Relaxed structures from a DFT study of interstitial P in GaP (F-43m)

They can include metastable forms and reference structures, such as a clean host or a free molecule. Learned potentials proposed many of the starting structures, and made any amorphous part.

A periodic cell (Ga128P129, charge -1), relaxed in HSE06:
257
Lattice="-10.9302 10.9302 10.9302 10.9302 -10.9302 10.9302 10.9302 10.9302 -10.9302" pbc="T T T"
P 9.56 9.566 -6.841
Ga 5.469 5.466 -5.46
Ga 8.189 8.191 -5.487
Ga 13.665 8.192 -5.472
P 6.783 9.554 -4.162
P 6.836 4.103 -4.092
P 4.105 6.833 -4.09
P 9.554 6.823 -4.13
P 15.039 6.812 -4.128
Ga 13.675 5.351 -2.849
Ga 10.921 8.185 -2.76
Ga 8.13 10.934 -2.83
Ga 5.472 2.746 -2.712
Ga 10.929 2.739 -2.732
Ga 2.738 5.486 -2.706
Ga 8.206 5.472 -2.73
Ga 5.483 8.194 -2.727
Ga 2.738 10.926 -2.732
Ga 5.463 13.665 -2.736
Ga 2.736 16.384 -2.712
P 12.306 6.682 -1.55
P 9.481 9.601 -1.5
P 1.369 1.372 -1.355
P 6.842 1.373 -1.354
P 12.298 1.371 -1.369
P 17.759 1.364 -1.359
P 9.576 4.117 -1.355
P 15.036 4.085 -1.386
P 1.363 6.844 -1.354
P 4.108 9.561 -1.369
P 6.833 12.296 -1.386
P 4.103 15.02 -1.353
P 1.365 17.757 -1.358
P 4.11 4.116 -1.349
P 6.866 6.849 -1.349
P 1.371 12.262 -1.336
Ga 13.7 8.125 -0.334
Ga -0.001 0.003 0.004
Ga 5.47 0.005 0.003
Ga 10.94 0.007 0.007
Ga 16.386 0.004 0.006
Ga 2.738 2.742 0.005
Ga 8.208 2.747 0.002
Ga 13.661 2.745 -0.006
Ga 19.117 2.74 0.006
Ga -0.007 5.476 0.008
Ga 5.491 5.479 0.005
Ga 10.958 5.507 0.003
Ga 16.359 5.484 0.012
Ga 2.741 8.2 0.001
Ga 8.271 8.229 0.006
Ga -0.009 10.909 0.014
Ga 5.481 10.927 -0.008
Ga 2.737 13.649 0.009
Ga -0.002 16.388 0.004
Ga 5.472 16.386 0.007
P 11.778 9.105 0.437
P 14.96 6.886 1.306
P 1.366 -1.367 1.366
P 6.837 -1.365 1.366
P 12.296 -1.367 1.366
P 17.756 -1.365 1.367
P 4.103 1.371 1.368
P 9.572 1.374 1.367
P 15.021 1.374 1.366
P 1.366 4.108 1.366
P 6.847 4.107 1.375
P 12.296 4.106 1.366
P 17.746 4.107 1.357
P 4.112 6.839 1.365
P 9.633 6.886 1.426
P 1.366 9.549 1.366
P 6.847 9.561 1.359
P 4.11 12.283 1.365
P 1.366 15.02 1.366
Ga 2.733 0.003 2.728
Ga 8.206 0.004 2.726
Ga 13.652 0.007 2.726
Ga 19.122 0.005 2.73
Ga -0.006 2.742 2.727
Ga 5.475 2.741 2.726
Ga 10.932 2.745 2.739
Ga 16.384 2.747 2.731
Ga 2.739 5.476 2.725
Ga 8.233 5.484 2.721
Ga 13.634 5.507 2.729
Ga -0.009 8.2 2.731
Ga 5.486 8.197 2.735
Ga 2.74 10.909 2.719
Ga 8.21 10.923 2.722
Ga -0.006 13.649 2.723
Ga 5.477 13.652 2.728
Ga 2.734 16.388 2.729
Ga -0.002 19.126 2.73
Ga 10.892 8.125 3.067
P 12.298 -4.101 4.106
P 4.098 -1.369 4.09
P 9.578 -1.363 4.087
P 15.008 -1.369 4.08
P 1.363 1.372 4.088
P 6.833 1.364 4.091
P 12.295 1.37 4.102
P 17.75 1.373 4.087
P -1.378 4.116 4.081
P 4.105 4.108 4.087
P 9.556 4.085 4.119
P 15.016 4.117 4.088
P 1.369 6.844 4.086
P 6.839 6.824 4.105
P -1.377 9.561 4.101
P 4.11 9.558 4.096
P -4.101 12.296 4.118
P 1.361 12.262 4.068
P 6.845 12.292 4.096
P -1.371 15.02 4.085
P 4.105 15.016 4.084
P 1.367 17.757 4.09
P 9.488 9.594 4.201
P 12.287 6.682 4.283
Ga 8.217 -2.735 5.441
Ga 5.467 0 5.448
Ga 16.365 0.003 5.431
Ga -2.74 2.746 5.445
Ga 2.735 2.743 5.442
Ga -0.006 5.486 5.439
Ga 2.738 13.613 5.415
Ga -0.004 16.384 5.444
Ga 10.932 -5.466 5.473
Ga 13.665 -2.734 5.471
Ga -0.003 0.004 5.455
Ga 10.932 0.002 5.469
Ga 8.193 2.722 5.469
Ga 13.663 2.739 5.465
Ga 5.469 5.465 5.464
Ga 16.386 5.471 5.462
Ga -2.751 8.194 5.46
Ga 2.737 8.199 5.463
Ga 8.155 8.186 5.522
Ga 13.671 8.185 5.492
Ga -0.006 10.926 5.465
Ga 5.476 10.922 5.464
Ga -2.731 13.665 5.468
Ga 10.918 5.351 5.581
Ga -5.398 10.933 5.563
P 1.357 14.956 6.749
P 9.563 -4.099 6.83
P 1.365 -1.367 6.815
P 6.856 -1.368 6.791
P 12.296 -1.367 6.835
P -1.377 1.383 6.8
P 4.103 1.378 6.802
P 9.558 1.356 6.843
P 15.028 1.366 6.826
P -4.104 4.103 6.824
P 1.369 4.131 6.786
P 6.83 4.096 6.836
P -1.373 6.833 6.822
P 4.099 6.832 6.833
P 1.366 9.563 6.828
P -1.365 12.297 6.837
P 4.104 12.286 6.82
P 12.293 -6.799 6.877
P 12.305 4.025 6.914
P -6.822 6.823 6.862
P 9.553 6.812 6.86
P -4.051 9.554 6.894
P 6.807 9.562 6.872
P -6.821 12.313 6.863
Ga 5.507 -2.744 8.141
Ga -0.004 2.781 8.135
Ga 10.927 -8.187 8.22
Ga 8.193 -5.465 8.198
Ga 10.926 -2.731 8.2
Ga 2.734 0.014 8.163
Ga 8.186 -0.008 8.199
Ga 5.46 2.729 8.192
Ga 10.924 2.683 8.248
Ga -2.737 5.466 8.193
Ga 2.73 5.464 8.19
Ga 8.187 5.457 8.218
Ga -5.457 8.191 8.22
Ga -0.003 8.196 8.191
Ga 5.445 8.195 8.221
Ga 10.927 8.192 8.205
Ga -8.196 10.934 8.207
Ga -2.703 10.933 8.232
Ga 2.73 10.933 8.194
Ga 8.195 10.93 8.214
Ga 5.469 13.652 8.193
P 4.174 -1.337 9.461
P 1.389 1.457 9.474
P 9.557 -6.822 9.576
P 6.823 -4.106 9.557
P 9.552 -1.372 9.566
P 6.817 1.362 9.567
P -1.366 4.101 9.552
P 4.099 4.101 9.561
P 9.557 4.085 9.578
P -4.09 6.825 9.578
P 1.364 6.829 9.557
P 6.822 6.828 9.579
P -6.829 9.566 9.573
P -1.345 9.561 9.583
P 4.084 9.567 9.575
P 9.565 9.561 9.573
Ga -0.069 0.128 10.711
Ga 8.176 -2.734 10.928
Ga 5.452 -0.008 10.94
Ga -2.723 2.722 10.923
Ga 2.73 2.743 10.931
Ga 8.186 2.722 10.934
Ga -0.001 5.463 10.921
Ga 5.459 5.459 10.936
Ga -8.197 8.196 10.933
Ga -2.724 8.196 10.937
Ga 2.723 8.195 10.931
Ga 8.194 8.197 10.935
P 9.559 -9.559 12.295
P 9.55 -4.091 12.297
P 6.815 -1.369 12.303
P -1.343 1.36 12.282
P 4.074 1.36 12.311
P 9.552 1.353 12.297
P -4.089 4.088 12.292
P 1.366 4.107 12.296
P 6.821 4.088 12.301
P -6.829 6.827 12.296
P -1.358 6.827 12.298
P 4.09 6.827 12.295
P 9.561 6.827 12.297
P 1.884 -1.826 13.225
Ga 8.171 -5.452 13.657
Ga 5.392 -2.701 13.657
Ga 8.181 -0.004 13.671
Ga 0.002 2.743 13.662
Ga 5.455 2.722 13.67
Ga -2.727 5.459 13.657
Ga 2.733 5.463 13.671
Ga 8.19 5.456 13.656
Ga -5.462 8.197 13.658
Ga 0.009 8.195 13.662
Ga 5.456 8.196 13.656
Ga 2.801 0.128 13.882
P 6.796 -4.082 15.012
P -1.367 4.101 15.032
P 4.098 4.101 15.041
P -4.09 6.828 15.014
P 6.822 6.825 15.015
P 1.343 1.457 15.119
P 4.181 -1.33 15.162
Ga -0.003 0.014 16.43
Ga -2.728 2.729 16.401
Ga -5.455 5.457 16.375
Ga 2.736 2.781 16.458
P 1.367 -1.367 17.777
P -1.371 1.378 17.791
P -4.098 4.096 17.757

A periodic cell (Ga128P129, charge +1), relaxed in DD-r2SCAN (10.7% exact exchange):
257
Lattice="-10.8878 10.8878 10.8878 10.8878 -10.8878 10.8878 10.8878 10.8878 -10.8878" pbc="T T T"
Ga 10.887 8.167 -8.167
Ga 8.166 10.888 -8.166
P 12.248 6.804 -6.805
P 9.524 9.525 -6.805
P 6.807 12.252 -6.805
Ga 8.164 8.163 -5.45
Ga 16.323 5.429 -5.425
Ga 13.594 8.158 -5.425
Ga 5.458 10.892 -5.433
Ga 10.863 10.887 -5.424
P 4.102 6.787 -4.075
P 9.522 6.798 -4.088
P 14.957 6.792 -4.074
P 6.811 9.522 -4.083
P 12.233 9.525 -4.075
P 4.098 12.254 -4.074
P 9.511 12.256 -4.076
Ga 10.883 2.718 -2.686
Ga 2.756 5.408 -2.719
Ga 8.169 5.441 -2.722
Ga 13.594 5.429 -2.724
Ga 5.456 8.159 -2.723
Ga 10.875 8.162 -2.721
Ga 2.736 10.889 -2.721
Ga 8.158 10.89 -2.723
Ga 5.454 13.62 -2.718
Ga 2.742 16.353 -2.729
P 1.371 1.357 -1.358
P 4.131 4.029 -1.355
P 14.961 4.072 -1.369
P 1.387 6.779 -1.37
P 6.81 6.794 -1.358
P 12.237 6.796 -1.369
P 4.099 9.523 -1.368
P 9.509 9.522 -1.369
P 1.374 12.256 -1.37
P 6.812 12.256 -1.361
P 4.098 14.989 -1.365
P 1.378 17.709 -1.365
P 12.249 1.359 -1.344
P 9.524 4.084 -1.344
P 6.785 1.425 -1.069
Ga 0.006 -0.001 0.006
Ga 16.327 0 0.006
Ga 2.716 2.717 0.013
Ga 13.614 2.73 0.014
Ga 19.058 2.695 -0.022
Ga 5.455 5.436 0.007
Ga 10.895 5.449 0.014
Ga 16.328 5.433 -0.019
Ga 2.74 8.154 -0.019
Ga 8.165 8.162 0.006
Ga 13.598 8.163 -0.019
Ga 5.459 10.887 -0.01
Ga 10.86 10.893 -0.022
Ga 2.736 13.62 -0.014
Ga 10.972 0.07 0.142
Ga 8.235 2.807 0.142
Ga 5.335 0.006 0.175
P 17.685 4.045 1.318
P 14.956 6.791 1.331
P 1.38 9.523 1.326
P 12.21 9.52 1.318
P 4.103 12.255 1.337
P 1.374 14.985 1.339
P 1.366 -1.36 1.369
P 6.791 -1.374 1.442
P 12.284 -1.368 1.428
P 17.69 -1.36 1.363
P -1.358 1.359 1.361
P 14.967 1.357 1.37
P 1.359 4.086 1.362
P 6.797 4.119 1.428
P 12.248 4.083 1.376
P 4.087 6.798 1.358
P 9.522 6.802 1.37
P 6.805 9.525 1.363
P 4.003 1.392 1.469
P 9.547 1.382 1.455
Ga 16.329 -2.721 2.723
Ga -0.001 2.721 2.725
Ga 16.333 2.72 2.722
Ga 2.723 5.444 2.722
Ga 13.613 5.448 2.725
Ga 0.023 8.15 2.665
Ga 5.444 8.164 2.722
Ga 10.885 8.168 2.722
Ga 2.754 10.881 2.674
Ga 8.166 10.889 2.722
Ga 0.009 13.619 2.677
Ga 5.444 13.61 2.721
Ga 2.724 16.335 2.719
Ga 5.428 -2.737 2.782
Ga 10.9 -2.73 2.771
Ga 2.672 -0.008 2.788
Ga 8.16 -0.005 2.78
Ga 13.638 0.004 2.768
Ga 5.435 2.735 2.771
Ga 10.912 2.747 2.786
Ga 8.169 5.473 2.768
P -1.343 9.518 4.004
P 1.406 12.264 4.009
P -1.347 15.017 4.009
P 6.802 -4.1 4.119
P 12.266 -4.094 4.11
P 4.065 -1.363 4.119
P 9.534 -1.366 4.116
P 14.99 -1.367 4.109
P 1.329 1.369 4.121
P 6.799 1.369 4.116
P 12.266 1.363 4.117
P -1.364 4.089 4.076
P 4.071 4.101 4.11
P 9.528 4.101 4.117
P 14.972 4.083 4.083
P 1.356 6.812 4.073
P 6.798 6.825 4.109
P 12.248 6.807 4.083
P 4.077 9.528 4.076
P 9.529 9.53 4.083
P 6.802 12.247 4.083
P 4.081 14.971 4.082
Ga -2.695 8.047 5.24
Ga 0.074 10.872 5.311
Ga -2.739 13.684 5.311
Ga -2.724 2.729 5.44
Ga -0.006 5.458 5.438
Ga 2.711 8.171 5.437
Ga 5.44 10.887 5.438
Ga 2.723 13.606 5.435
Ga -5.439 16.322 5.437
Ga -0.005 16.333 5.435
Ga 10.898 -5.457 5.461
Ga 8.167 -2.732 5.467
Ga 13.626 -2.731 5.463
Ga 5.433 0.002 5.467
Ga 10.897 0 5.468
Ga 2.708 2.733 5.461
Ga 8.165 2.732 5.468
Ga 13.624 2.73 5.463
Ga 5.434 5.461 5.463
Ga 10.895 5.459 5.462
Ga 8.169 8.18 5.455
Ga 8.164 13.586 5.464
P -4.253 9.358 6.38
P -1.257 12.354 6.586
P 9.535 -4.095 6.815
P 6.801 -1.364 6.814
P 12.263 -1.367 6.816
P 4.07 1.37 6.815
P 9.532 1.367 6.816
P -4.08 4.095 6.802
P 1.341 4.102 6.81
P 6.798 4.098 6.816
P 12.263 4.098 6.813
P -6.777 6.834 6.811
P -1.393 6.833 6.786
P 4.064 6.825 6.813
P 9.531 6.821 6.813
P 6.799 9.534 6.805
P 1.34 9.554 6.792
P -6.777 12.218 6.786
P 4.075 12.245 6.8
P 9.533 12.234 6.812
P -4.056 14.951 6.792
P 1.34 14.951 6.799
P 6.802 14.956 6.813
Ga -2.774 10.837 7.22
Ga -0.056 8.225 8.148
Ga -5.386 13.555 8.148
Ga 8.167 -5.457 8.166
Ga 5.435 -2.73 8.166
Ga 10.905 -2.737 8.167
Ga 2.708 0.002 8.166
Ga 8.166 0.001 8.166
Ga -0.013 2.73 8.165
Ga 5.428 2.74 8.167
Ga 10.898 2.733 8.166
Ga -2.727 5.452 8.169
Ga 2.685 5.479 8.169
Ga 8.166 5.459 8.167
Ga -5.385 8.225 8.174
Ga 5.437 8.179 8.165
Ga 10.897 8.177 8.17
Ga -8.159 10.884 8.169
Ga 2.719 10.892 8.166
Ga 8.167 10.88 8.165
Ga 5.439 13.598 8.167
P -3.26 10.35 9.322
P 9.532 -6.82 9.519
P 6.803 -4.092 9.517
P 4.073 -1.362 9.517
P 9.536 -1.367 9.516
P 1.345 1.367 9.519
P 6.798 1.371 9.516
P -1.366 4.094 9.529
P 4.057 4.11 9.517
P 9.533 4.097 9.518
P -4.051 6.831 9.544
P 6.8 6.821 9.52
P 1.306 6.854 9.533
P 4.072 9.533 9.53
P 9.533 9.535 9.527
P -6.78 9.56 9.544
P 6.799 12.231 9.519
P -1.298 9.508 9.819
Ga 10.896 -5.455 10.87
Ga 8.169 -2.729 10.866
Ga 5.436 0.004 10.866
Ga 10.899 0 10.865
Ga -2.724 2.729 10.894
Ga 2.71 2.731 10.87
Ga 8.165 2.734 10.865
Ga -0.005 5.438 10.9
Ga -5.435 5.46 10.891
Ga 5.432 5.463 10.869
Ga 10.897 5.459 10.873
Ga -8.151 8.175 10.891
Ga 2.713 8.178 10.895
Ga 8.164 8.182 10.877
Ga -2.716 8.058 11.063
P 9.53 -4.097 12.218
P 6.799 -1.366 12.217
P -1.364 1.365 12.249
P 4.068 1.365 12.218
P 9.533 1.368 12.216
P 1.363 4.082 12.25
P 6.8 4.102 12.214
P 4.075 6.81 12.246
P 9.532 6.826 12.225
P -4.082 4.089 12.257
P -6.796 6.814 12.259
P -1.331 6.726 12.357
Ga 8.172 -5.501 13.538
Ga 2.664 0.007 13.538
Ga 5.432 -2.733 13.558
Ga 8.166 0.001 13.552
Ga -0.002 2.722 13.613
Ga 5.427 2.746 13.553
Ga 2.721 5.446 13.61
Ga 8.158 5.477 13.562
Ga -2.731 5.395 13.676
P 6.782 -4.168 14.858
P 3.997 -1.383 14.858
P 6.795 1.379 14.892
P 1.366 1.359 14.964
P -1.354 4.052 15.009
P 4.089 4.079 14.961
P 6.805 6.8 14.964
Ga 5.324 0.028 16.128
Ga 5.441 -5.442 16.328
Ga 2.723 -2.724 16.328
Ga 0.006 -0.001 16.328
Ga 2.736 2.716 16.326
P 1.372 -1.357 17.69
P 1.379 4.064 17.698
Ga 0.007 2.71 19.053

A periodic cell (Ga128P129, net moment 1 μB), relaxed in DD-r2SCAN (10.7% exact exchange):
257
Lattice="-10.8878 10.8878 10.8878 10.8878 -10.8878 10.8878 10.8878 10.8878 -10.8878" pbc="T T T"
Ga 10.891 8.164 -8.162
Ga 8.17 10.881 -8.167
P 12.249 6.804 -6.799
P 9.528 9.524 -6.803
Ga 5.447 5.447 -5.44
Ga 10.887 5.445 -5.439
Ga 8.162 8.163 -5.449
Ga 13.606 8.165 -5.435
P 6.723 9.516 -4.164
P 6.808 4.086 -4.079
P 9.528 6.808 -4.079
P 14.967 6.799 -4.077
P 12.238 9.532 -4.083
Ga 8.021 10.939 -2.866
Ga 5.447 2.728 -2.716
Ga 10.889 2.725 -2.719
Ga 2.722 5.447 -2.716
Ga 8.169 5.448 -2.718
Ga 13.604 5.424 -2.726
Ga 5.438 8.163 -2.725
Ga 10.863 8.203 -2.709
Ga 2.72 10.881 -2.717
Ga 5.415 13.629 -2.731
Ga 2.714 16.331 -2.712
P 9.342 9.608 -1.545
P 1.364 1.36 -1.361
P 6.808 1.364 -1.357
P 12.25 1.36 -1.362
P 4.084 4.085 -1.357
P 9.533 4.089 -1.354
P 14.982 4.068 -1.368
P 1.362 6.807 -1.357
P 6.808 6.808 -1.359
P 12.263 6.8 -1.367
P 4.084 9.524 -1.359
P 6.77 12.276 -1.382
P 4.069 14.98 -1.353
P 1.357 17.695 -1.358
P 1.363 12.231 -1.341
Ga 5.445 0.003 0.002
Ga 10.888 0.003 0.001
Ga 2.724 2.722 0.001
Ga 8.168 2.725 0.002
Ga 13.613 2.72 -0.004
Ga 0.002 5.443 0
Ga 5.448 5.445 0
Ga 16.404 5.362 -0.007
Ga 10.896 5.452 0.009
Ga 2.725 8.164 0.004
Ga 8.178 8.203 -0.024
Ga -0.002 10.878 0.011
Ga 5.441 10.897 -0.008
Ga 2.719 13.609 0.008
Ga -0.001 16.331 0.003
P 11.302 9.204 0.415
P 1.362 -1.363 1.365
P 6.802 -1.359 1.365
P -1.341 1.343 1.364
P 4.079 1.357 1.363
P 9.525 1.36 1.363
P 14.969 1.356 1.355
P 17.741 4.033 1.366
P 1.365 4.084 1.36
P 6.796 4.071 1.362
P 12.251 4.076 1.364
P 15.091 6.679 1.394
P -1.359 6.807 1.357
P 4.088 6.804 1.362
P 9.52 6.8 1.376
P 1.364 9.525 1.363
P 6.804 9.532 1.351
P -1.362 12.248 1.365
P 4.084 12.25 1.364
P 1.359 14.972 1.366
P -1.358 17.695 1.363
Ga 5.44 -2.718 2.727
Ga 10.884 -2.72 2.724
Ga 2.721 -0.002 2.726
Ga 8.163 0.001 2.726
Ga 13.591 0 2.704
Ga 0.007 2.721 2.72
Ga 5.439 2.715 2.724
Ga 10.883 2.72 2.726
Ga 16.338 2.706 2.716
Ga -2.713 5.443 2.715
Ga 2.727 5.444 2.721
Ga 8.161 5.424 2.717
Ga 13.628 5.4 2.741
Ga 0 8.172 2.718
Ga 5.452 8.165 2.719
Ga -2.722 10.891 2.728
Ga 2.725 10.886 2.722
Ga 8.178 10.882 2.696
Ga 0 13.609 2.725
Ga 5.445 13.608 2.726
Ga -2.717 16.335 2.722
Ga 2.721 16.332 2.727
Ga 10.894 8.001 2.888
P 6.801 -4.079 4.088
P 12.245 -4.081 4.084
P 4.078 -1.362 4.091
P 9.522 -1.362 4.087
P 14.938 -1.368 4.051
P 1.363 1.362 4.085
P 6.797 1.354 4.09
P 12.242 1.356 4.082
P 17.69 1.353 4.075
P -1.354 4.092 4.07
P 4.086 4.081 4.085
P 9.519 4.068 4.095
P 14.986 4.053 4.099
P -4.065 6.797 4.095
P 1.367 6.819 4.07
P 6.81 6.799 4.08
P -1.359 9.53 4.084
P 4.09 9.526 4.079
P 9.552 9.527 4.074
P 1.362 12.245 4.08
P 6.819 12.241 4.076
P -4.078 12.254 4.091
P -1.358 14.973 4.085
P 4.084 14.969 4.087
P 12.281 6.679 4.204
Ga 5.443 -5.443 5.448
Ga 10.887 -5.44 5.447
Ga 13.604 -2.722 5.444
Ga -0.009 0.009 5.441
Ga 10.884 -0.003 5.448
Ga 16.28 0.001 5.393
Ga -2.732 2.742 5.416
Ga 2.725 2.72 5.445
Ga -5.442 5.442 5.446
Ga 5.447 5.445 5.444
Ga 0.001 5.468 5.42
Ga 2.727 8.17 5.441
Ga 8.176 8.161 5.436
Ga 0.002 10.89 5.446
Ga 5.453 10.885 5.437
Ga -2.717 13.616 5.448
Ga 2.723 13.603 5.44
Ga 8.161 -2.721 5.45
Ga 5.437 -0.003 5.454
Ga 8.159 2.71 5.451
Ga 13.603 2.706 5.451
Ga 10.88 5.362 5.517
Ga -2.711 8.168 5.45
Ga -5.387 10.892 5.502
P 12.248 -6.797 6.813
P 9.528 -4.081 6.807
P 14.965 -4.085 6.805
P 6.797 -1.366 6.815
P 12.246 -1.363 6.808
P -1.382 1.389 6.771
P 4.075 1.353 6.82
P 9.522 1.352 6.814
P 14.962 1.353 6.803
P -4.086 4.087 6.803
P 1.366 4.121 6.767
P 6.802 4.079 6.809
P -6.794 6.797 6.824
P -1.354 6.81 6.804
P 4.087 6.809 6.802
P 9.526 6.794 6.81
P -4.047 9.522 6.841
P 1.364 9.529 6.803
P 6.815 9.522 6.798
P 4.089 12.242 6.798
P -6.798 12.254 6.811
P -1.358 12.251 6.809
P 1.361 14.959 6.797
P 12.253 4.033 6.854
Ga -0.02 2.79 8.1
Ga 10.892 -8.168 8.166
Ga 8.171 -5.448 8.163
Ga 5.435 -2.727 8.176
Ga 10.887 -2.722 8.17
Ga 2.695 -0.006 8.179
Ga 8.161 -0.006 8.173
Ga 5.441 2.719 8.17
Ga 10.883 2.69 8.198
Ga 8.162 5.44 8.172
Ga -2.731 5.46 8.157
Ga 2.723 5.451 8.161
Ga -5.439 8.168 8.178
Ga 0.004 8.17 8.166
Ga 5.45 8.167 8.162
Ga 10.886 8.162 8.165
Ga -8.161 10.891 8.167
Ga -2.702 10.892 8.187
Ga 2.725 10.888 8.164
Ga 8.172 10.882 8.161
Ga 5.45 13.598 8.16
P 1.355 1.464 9.45
P 9.532 -6.809 9.526
P 6.809 -4.094 9.527
P 9.525 -1.363 9.532
P 6.802 1.359 9.533
P -1.374 4.105 9.515
P 4.085 4.09 9.524
P 9.525 4.079 9.533
P -4.085 6.81 9.535
P 1.363 6.808 9.524
P 6.806 6.806 9.529
P -6.805 9.53 9.53
P -1.352 9.525 9.537
P 4.086 9.526 9.523
P 9.531 9.524 9.525
P 6.813 12.24 9.523
P 4.073 -1.361 9.553
Ga -0.277 0.312 10.612
Ga 8.197 -8.198 10.883
Ga 2.888 -2.887 10.895
Ga 8.164 -2.726 10.887
Ga 5.448 -0.001 10.9
Ga 2.711 2.75 10.888
Ga 8.165 2.72 10.893
Ga -2.789 2.79 10.868
Ga 5.446 5.447 10.888
Ga -5.469 5.468 10.89
Ga -0.008 5.457 10.881
Ga -8.171 8.172 10.889
Ga -2.723 8.17 10.893
Ga 2.723 8.168 10.885
Ga 8.169 8.166 10.888
Ga -10.877 10.878 10.886
Ga 5.447 10.885 10.885
P 4.095 1.391 12.242
P -1.439 1.464 12.244
P 1.359 4.105 12.247
P 6.812 4.091 12.249
P 4.083 6.806 12.246
P 1.352 9.523 12.241
P 6.807 9.525 12.247
P 6.808 -1.364 12.256
P -4.122 4.121 12.255
P -6.819 6.819 12.256
P -1.365 6.808 12.252
P 1.893 -1.762 12.782
Ga 5.468 -2.731 13.63
Ga 0 2.749 13.6
Ga 5.457 2.74 13.614
Ga -2.728 5.451 13.612
Ga 2.725 5.454 13.614
Ga 5.443 8.166 13.605
Ga 2.854 0.101 13.742
P 1.353 1.391 14.984
P -1.364 4.09 14.974
P 4.085 4.09 14.973
P 6.804 6.803 14.966
P 4.163 -1.359 15.052
Ga 0.012 -0.001 16.337
Ga -2.719 2.719 16.33
Ga 2.726 2.74 16.346
Ga 2.741 -2.731 16.356
P 1.367 -1.364 17.696
P -1.356 1.359 17.691
P -4.08 4.079 17.691
